Relaxed surfaces of TiWAs2 (P-6m2)

Miller indices refer to the conventional cell with roughly a = 3.3 Å, c = 6.8 Å. A slab's termination, or an adsorbate's site, needn't be the most stable one. Unless it was free, the lattice is the bulk crystal's, which may come from another functional.

A (10-12) slab (28 As, 14 Ti and 14 W atoms), relaxed in PBEsol with the first 24 atoms held:
56
Lattice="6.5733 0 0 0 8.9091 0 0 0 28.2573" pbc="T T F"
As 1.643 8.601 11.749
As 4.93 8.601 11.749
As 0 4.183 11.78
As 3.287 4.183 11.78
Ti 0 1.634 12.129
Ti 3.287 1.634 12.129
W 1.643 6.089 12.129
W 4.93 6.089 12.129
As 0 6.782 13.938
As 3.287 6.782 13.938
As 1.643 2.365 13.969
As 4.93 2.365 13.969
W 0 4.27 14.319
W 3.287 4.27 14.319
Ti 1.643 8.725 14.319
Ti 4.93 8.725 14.319
As 1.643 4.963 16.128
As 4.93 4.963 16.128
As 0 0.546 16.159
As 3.287 0.546 16.159
W 1.643 2.451 16.508
W 4.93 2.451 16.508
Ti 0 6.906 16.508
Ti 3.287 6.906 16.508
As 1.644 3.235 7.268
As 4.93 3.235 7.268
As 0 7.792 7.276
As 3.287 7.792 7.275
Ti 0 5.159 7.836
Ti 3.287 5.16 7.835
W 1.643 0.711 7.922
W 4.93 0.711 7.922
As 0 1.533 9.597
As 3.287 1.533 9.597
As 1.643 6.017 9.578
As 4.93 6.017 9.578
Ti 1.643 3.478 9.916
Ti 4.93 3.478 9.916
W 0 7.939 9.887
W 3.287 7.939 9.886
As 0 3.167 18.277
As 3.287 3.16 18.277
As 1.64 7.657 18.283
As 4.933 7.657 18.283
W 0 0.669 18.73
W 3.287 0.657 18.749
Ti 1.677 5.107 18.877
Ti 4.897 5.107 18.877
As 1.606 1.242 20.716
As 4.967 1.242 20.716
Ti 3.287 3.174 20.698
Ti 0 3.383 20.68
W 2.001 7.686 20.654
W 4.572 7.686 20.654
As 0 5.976 20.8
As 3.287 5.542 21.135

A (10-11) slab (12 As, 6 Ti and 6 W atoms), relaxed in PBEsol with the first 8 atoms held:
24
Lattice="3.2867 0 0 1.6433 7.4208 0 0 0 29.4072" pbc="T T F"
W 3.287 0.981 12.627
As 3.287 6.478 12.856
Ti 3.287 4.146 13.942
As 1.643 2.177 14.151
W 3.287 7.31 15.256
As 1.643 5.386 15.484
Ti 1.643 3.054 16.57
As 3.287 1.085 16.78
As 1.643 0.996 7.285
W 3.287 2.834 7.868
As 1.643 4.549 8.651
Ti 3.287 6.384 8.788
W 1.643 2.068 9.782
As 3.287 0.12 10.266
Ti 1.643 5.228 11.298
As 3.287 3.265 11.465
W 1.643 6.199 17.864
As 3.287 4.274 18.139
Ti 3.287 2.004 19.27
As 3.287 7.415 19.316
W 3.287 5.173 20.513
As 1.643 3.25 21.031
Ti 1.643 0.795 21.592
As 1.643 6.327 22.089

A (20-21) slab (32 As, 16 Ti and 16 W atoms), relaxed in PBEsol with the first 22 atoms held:
64
Lattice="6.5733 0 0 1.6433 13.9988 0 0 0 25.8875" pbc="T T F"
W 1.643 9.486 10.965
W 4.93 9.486 10.965
As 3.287 7.64 11.55
As 6.573 7.64 11.55
Ti 1.643 12.841 11.662
Ti 4.93 12.841 11.662
As 3.287 10.947 12.237
As 6.573 10.947 12.237
W 3.287 2.198 12.358
W 6.573 2.198 12.358
As 1.643 0.351 12.944
As 4.93 0.351 12.944
Ti 3.287 5.553 13.055
Ti 6.573 5.553 13.055
As 1.643 3.658 13.631
As 4.93 3.658 13.631
W 3.287 8.908 13.752
W 6.573 8.908 13.752
As 1.643 7.061 14.337
As 4.93 7.061 14.337
Ti 3.287 12.263 14.448
Ti 6.573 12.263 14.448
As 4.928 8.544 7.116
As 4.926 11.979 7.742
As 6.569 1.414 7.754
Ti 3.361 6.689 7.942
Ti 6.5 6.679 7.911
As 4.92 4.705 7.995
As 1.642 4.755 7.988
As 1.633 8.368 8.711
W 3.626 10.008 8.77
W 6.218 10.009 8.78
Ti 3.221 13.473 8.911
Ti 6.632 13.477 8.911
As 1.638 11.534 9.364
W 1.573 2.73 9.605
W 4.997 2.723 9.614
As 3.282 0.923 10.107
Ti 1.647 6.143 10.25
Ti 4.924 6.113 10.242
As 6.573 0.897 10.291
As 3.282 4.202 10.789
As 6.576 4.229 10.844
As 1.637 10.391 15.019
As 4.936 10.388 15.021
W 1.644 1.62 15.148
W 4.929 1.634 15.152
As 1.655 13.744 15.683
As 4.917 13.742 15.688
Ti 1.633 5.001 15.885
Ti 4.939 4.997 15.892
W 1.66 8.362 16.494
W 4.914 8.364 16.495
As 3.267 3.013 16.611
As 6.592 3.005 16.612
As 3.288 6.548 17.22
As 6.571 6.556 17.236
Ti 1.527 11.668 17.239
Ti 5.045 11.664 17.241
W 0.405 0.853 17.791
W 2.882 0.858 17.79
As 3.284 9.87 17.833
As 6.575 9.696 17.902
As 6.572 13.452 18.561

A (20-23) slab (18 As, 9 Ti and 9 W atoms), relaxed in PBEsol with the first 14 atoms held:
36
Lattice="3.2867 0 0 1.6433 16.1486 0 0 0 25.0953" pbc="T T F"
Ti 1.643 13.139 10.478
As 1.643 6.79 10.994
W 3.287 8.725 11.082
As 3.287 2.335 11.572
Ti 1.643 4.312 11.686
As 3.287 14.111 12.202
W 1.643 16.047 12.29
As 1.643 9.657 12.78
Ti 3.287 11.633 12.894
As 3.287 5.285 13.41
W 1.643 7.22 13.498
As 1.643 0.83 13.988
Ti 3.287 2.807 14.101
As 1.643 12.606 14.618
As 1.643 0.677 7.13
W 3.287 2.437 7.943
As 1.643 12.515 7.861
Ti 3.287 14.459 8.203
As 3.287 8.297 8.475
W 1.643 10.166 8.869
As 1.643 4.055 8.951
Ti 3.287 5.872 9.345
W 1.643 1.393 9.728
As 1.643 15.553 9.793
As 3.287 11.168 10.423
W 3.287 14.572 14.775
As 3.287 8.193 15.127
Ti 1.643 10.17 15.399
W 3.287 5.774 15.903
As 1.643 3.792 16.072
Ti 1.643 1.315 16.34
As 1.643 15.47 16.631
W 1.643 12.993 16.963
As 3.287 11.129 17.357
Ti 3.287 8.57 17.504
As 1.643 6.631 17.658

A (21-30) slab (40 As, 20 Ti and 20 W atoms), relaxed in PBEsol with the first 32 atoms held:
80
Lattice="8.6957 0 0 0 13.7064 0 0 0 24.7809" pbc="T T F"
Ti 0.621 0 10.597
W 0.621 3.427 10.597
Ti 0.621 6.853 10.597
W 0.621 10.28 10.597
As 7.453 1.737 10.956
As 7.453 5.116 10.956
As 7.453 8.591 10.956
As 7.453 11.969 10.956
Ti 3.727 0 11.673
W 3.727 3.427 11.673
Ti 3.727 6.853 11.673
W 3.727 10.28 11.673
As 1.863 1.737 12.032
As 1.863 5.116 12.032
As 1.863 8.591 12.032
As 1.863 11.969 12.032
Ti 6.832 0 12.749
W 6.832 3.427 12.749
Ti 6.832 6.853 12.749
W 6.832 10.28 12.749
As 4.969 1.737 13.108
As 4.969 5.116 13.108
As 4.969 8.591 13.108
As 4.969 11.969 13.108
Ti 1.242 0 13.825
W 1.242 3.427 13.825
Ti 1.242 6.853 13.825
W 1.242 10.28 13.825
As 8.075 1.737 14.183
As 8.075 5.116 14.183
As 8.075 8.591 14.183
As 8.075 11.969 14.183
As 1.808 1.736 7.084
As 1.808 5.118 7.084
As 6.65 8.463 7.501
As 6.65 12.097 7.501
As 6.784 1.878 7.64
As 6.784 4.976 7.64
Ti 8.58 0.203 7.786
Ti 8.58 6.65 7.786
W 8.329 10.28 7.928
W 0.119 3.427 8.039
Ti 2.952 0.138 8.652
Ti 2.952 6.716 8.652
As 1.244 8.532 8.745
As 1.244 12.027 8.745
W 2.994 10.28 8.758
W 2.6 3.427 8.869
Ti 6.249 0.028 9.474
Ti 6.249 6.825 9.474
W 6.234 10.28 9.473
W 6.211 3.427 9.574
As 4.307 1.787 9.857
As 4.307 5.066 9.857
As 4.369 8.552 9.861
As 4.369 12.008 9.861
W 4.412 3.427 14.9
W 4.419 10.28 14.912
Ti 4.462 0.001 14.966
Ti 4.462 6.852 14.966
As 2.532 1.768 15.318
As 2.532 5.086 15.318
As 2.535 8.624 15.319
As 2.535 11.935 15.319
W 7.46 3.427 15.914
W 7.445 10.28 15.917
Ti 7.385 0.001 15.992
Ti 7.385 6.852 15.992
As 5.552 1.795 16.518
As 5.552 5.058 16.518
As 5.549 8.642 16.528
As 5.549 11.917 16.528
Ti 1.363 -0.001 16.677
W 1.156 3.427 16.738
Ti 1.363 6.854 16.677
W 1.143 10.28 16.732
As 8.465 1.666 17.793
As 8.465 5.187 17.793
As 8.453 8.523 17.792
As 8.453 12.036 17.792

A (10-10) slab (36 As, 18 Ti and 18 W atoms), relaxed in PBEsol with the first 36 atoms held:
72
Lattice="3.2867 0 0 0 20.5595 0 0 0 32.7668" pbc="T T F"
Ti 0 0 13.063
W 0 3.427 13.063
Ti 0 6.853 13.063
W 0 10.28 13.063
Ti 0 13.706 13.063
W 0 17.133 13.063
As 1.643 1.737 14.011
As 1.643 5.116 14.011
As 1.643 8.591 14.011
As 1.643 11.969 14.011
As 1.643 15.444 14.011
As 1.643 18.822 14.011
Ti 1.643 0 15.909
W 1.643 3.427 15.909
Ti 1.643 6.853 15.909
W 1.643 10.28 15.909
Ti 1.643 13.706 15.909
W 1.643 17.133 15.909
As 0 1.737 16.858
As 0 5.116 16.858
As 0 8.591 16.858
As 0 11.969 16.858
As 0 15.444 16.858
As 0 18.822 16.858
Ti 0 0 18.755
W 0 3.427 18.755
Ti 0 6.853 18.755
W 0 10.28 18.755
Ti 0 13.706 18.755
W 0 17.133 18.755
As 1.643 1.737 19.704
As 1.643 5.116 19.704
As 1.643 8.591 19.704
As 1.643 11.969 19.704
As 1.643 15.444 19.704
As 1.643 18.822 19.704
As 1.643 6.875 7.499
As 1.643 20.397 7.521
As 1.643 3.249 7.553
As 1.643 10.38 7.786
Ti 0 5.042 8.511
W 0 1.524 8.555
W 0 8.544 8.621
Ti 0 18.735 8.651
Ti 1.643 0.023 10.229
W 1.643 3.45 10.226
Ti 1.643 6.841 10.197
W 1.643 10.168 10.324
Ti 1.643 13.676 10.315
W 1.643 17.249 10.274
As 0 11.96 11.099
As 0 15.448 11.065
As 0 1.719 11.185
As 0 5.151 11.18
As 0 8.514 11.237
As 0 18.882 11.235
Ti 1.643 0.046 21.624
W 1.643 3.426 21.561
Ti 1.643 6.83 21.645
W 1.643 10.268 21.582
Ti 1.643 13.593 21.625
W 1.643 17.163 21.6
As 0 15.392 22.344
As 0 1.798 22.649
As 0 5.056 22.62
As 0 8.639 22.602
As 0 18.842 22.714
As 0 11.827 22.805
Ti 0 13.875 24.225
W 0 16.911 24.297
As 1.643 15.328 25.529
As 1.643 17.787 26.02
